Relaxed structures: LaGa0.25Sc0.75O3/PbHfO3 on PbHfO3(001)

Each layer is strained to the substrate's lattice, and an alloy is one ordered cell. In a superlattice, the layers' middles were held while the interfaces relaxed.

Bulk LaGa0.25Sc0.75O3, strained in its (001) plane, started from a⁻a⁻c⁺ tilts (LaGa0.25Sc0.75O3), relaxed in r2SCAN:
{"group": "P-1", "cell": {"a": 5.814, "b": 5.814, "c": 7.877, "alpha": 90.02, "beta": 90.29, "gamma": 90.0}, "sites": [["Ga", "1a", 0, 0, 0], ["La", "2i", 0.0393, 0.4917, 0.7536], ["La", "2i", 0.4567, 0.9941, 0.2459], ["O", "2i", 0.0272, 0.0916, 0.2409], ["O", "2i", 0.2008, 0.7037, 0.45], ["O", "2i", 0.2074, 0.719, 0.0491], ["O", "2i", 0.2841, 0.2089, 0.9523], ["O", "2i", 0.2977, 0.203, 0.5472], ["O", "2i", 0.4676, 0.5969, 0.7507], ["Sc", "1b", 0, 0, 0.5], ["Sc", "1e", 0.5, 0.5, 0], ["Sc", "1h", 0.5, 0.5, 0.5]]}

Bulk LaGa0.25Sc0.75O3, strained in its (001) plane, started from a⁻a⁻c⁻ tilts (LaGa0.25Sc0.75O3), relaxed in r2SCAN:
{"group": "P-1", "cell": {"a": 5.814, "b": 5.814, "c": 7.871, "alpha": 90.24, "beta": 90.45, "gamma": 90.0}, "sites": [["Ga", "1a", 0, 0, 0], ["La", "2i", 0.012, 0.4899, 0.242], ["La", "2i", 0.4865, 0.0105, 0.2499], ["O", "2i", 0.0532, 0.0572, 0.2414], ["O", "2i", 0.1897, 0.3093, 0.5456], ["O", "2i", 0.1977, 0.7076, 0.0043], ["O", "2i", 0.2905, 0.2005, 0.9504], ["O", "2i", 0.3119, 0.8126, 0.4967], ["O", "2i", 0.4399, 0.4355, 0.2492], ["Sc", "1b", 0, 0, 0.5], ["Sc", "1e", 0.5, 0.5, 0], ["Sc", "1h", 0.5, 0.5, 0.5]]}

A superlattice of the two layers (3 Ga, 13 Hf, 11 La, 72 O, 13 Pb and 8 Sc atoms), relaxed in r2SCAN:
120
Lattice="5.814 0 0 0 5.814 0 -0.0093 -0.1097 48.3566" pbc="T T T"
O 4.268 1.303 0.369
O 4.513 4.213 0.373
O 0.489 0.095 1.902
La 5.798 2.67 1.922
O 2.405 3.061 1.934
La 2.924 5.587 1.902
O 4.065 1.124 3.535
O 4.657 4.031 3.579
Sc 2.919 2.884 3.936
Sc 5.802 5.791 3.922
O 1.161 1.726 4.273
O 1.741 4.632 4.297
La 2.858 0.193 5.928
O 3.463 2.681 5.907
La 0.033 3.127 5.932
O 5.283 5.623 5.974
O 1.211 1.614 7.501
O 1.63 4.57 7.49
Sc 2.904 2.867 7.877
Ga 5.811 5.774 7.877
O 4.177 1.164 8.264
O 4.596 4.12 8.253
O 0.528 0.109 9.774
La 5.775 2.605 9.814
O 2.339 3.046 9.84
La 2.951 5.536 9.818
O 4.086 1.11 11.421
O 4.629 4.025 11.443
Sc 2.902 2.847 11.815
Sc 5.809 5.754 11.815
O 1.175 1.669 12.187
O 1.717 4.585 12.209
La 2.853 0.159 13.812
O 3.465 2.649 13.79
La 0.029 3.089 13.817
O 5.275 5.586 13.856
O 1.203 1.576 15.369
O 1.626 4.529 15.366
Sc 2.901 2.821 15.75
Ga 5.799 5.739 15.745
O 4.165 1.118 16.128
O 4.587 4.082 16.122
O 0.515 0.068 17.63
La 5.775 2.578 17.685
O 2.35 2.994 17.709
La 2.937 5.48 17.684
O 4.077 1.089 19.278
O 4.607 3.985 19.326
Sc 2.878 2.779 19.689
Sc 5.799 5.722 19.653
O 1.089 1.689 19.985
O 1.658 4.501 19.996
Pb 2.861 0.003 21.57
La 0.001 3.056 21.611
O 3.413 2.767 21.721
O 5.374 5.536 21.708
O 1.227 1.556 23.339
O 1.508 4.344 23.368
Hf 5.798 -0.03 23.712
Hf 2.883 2.844 23.711
O 4.168 1.184 24.012
O 4.519 4.075 23.978
Pb 2.981 0.111 25.807
O 2.568 2.674 25.776
Pb 5.742 3.035 25.771
O 0.309 5.584 25.772
O 4.199 1.191 27.572
O 4.489 4.109 27.569
Hf 0 -0.062 27.84
Hf 2.89 2.847 27.837
O 1.353 1.433 28.132
O 1.529 4.338 28.129
Pb 2.868 0.056 29.883
O 3.282 2.702 29.881
Pb 0.029 2.954 29.884
O 5.419 5.619 29.881
O 1.274 1.513 31.642
O 1.614 4.42 31.642
Hf 2.898 2.797 31.929
Hf 5.805 5.704 31.929
O 4.181 1.175 32.215
O 4.521 4.082 32.215
O 0.368 -0.074 33.982
Pb 5.765 2.736 33.982
O 2.52 2.833 33.982
Pb 2.937 5.643 33.982
O 4.181 1.175 35.749
O 4.521 4.082 35.749
Hf 2.898 2.797 36.036
Hf 5.805 5.704 36.036
O 1.274 1.513 36.322
O 1.614 4.42 36.322
Pb 2.858 -0.049 38.089
O 3.275 2.762 38.089
Pb 0.03 2.858 38.089
O 5.427 5.669 38.089
O 1.275 1.512 39.887
O 1.622 4.431 39.859
Hf 2.899 2.791 40.138
Hf 5.791 -0.082 40.154
O 4.16 1.159 40.416
O 4.534 4.07 40.401
O 2.571 2.941 42.2
Pb 5.752 2.95 42.226
O 0.347 5.572 42.224
Pb 2.873 5.587 42.21
O 4.194 1.188 44.004
O 4.528 4.086 44.016
Hf 2.889 2.764 44.243
Hf 5.78 -0.055 44.312
O 1.312 1.478 44.5
O 1.595 4.397 44.559
O 3.283 2.91 46.291
Pb 5.801 3.058 46.333
Pb 2.771 5.597 46.33
O 5.496 5.548 46.385
O 1.309 1.438 48.144
O 1.593 4.4 48.085
Hf 2.891 2.708 48.277
Ga 0.014 5.681 48.327
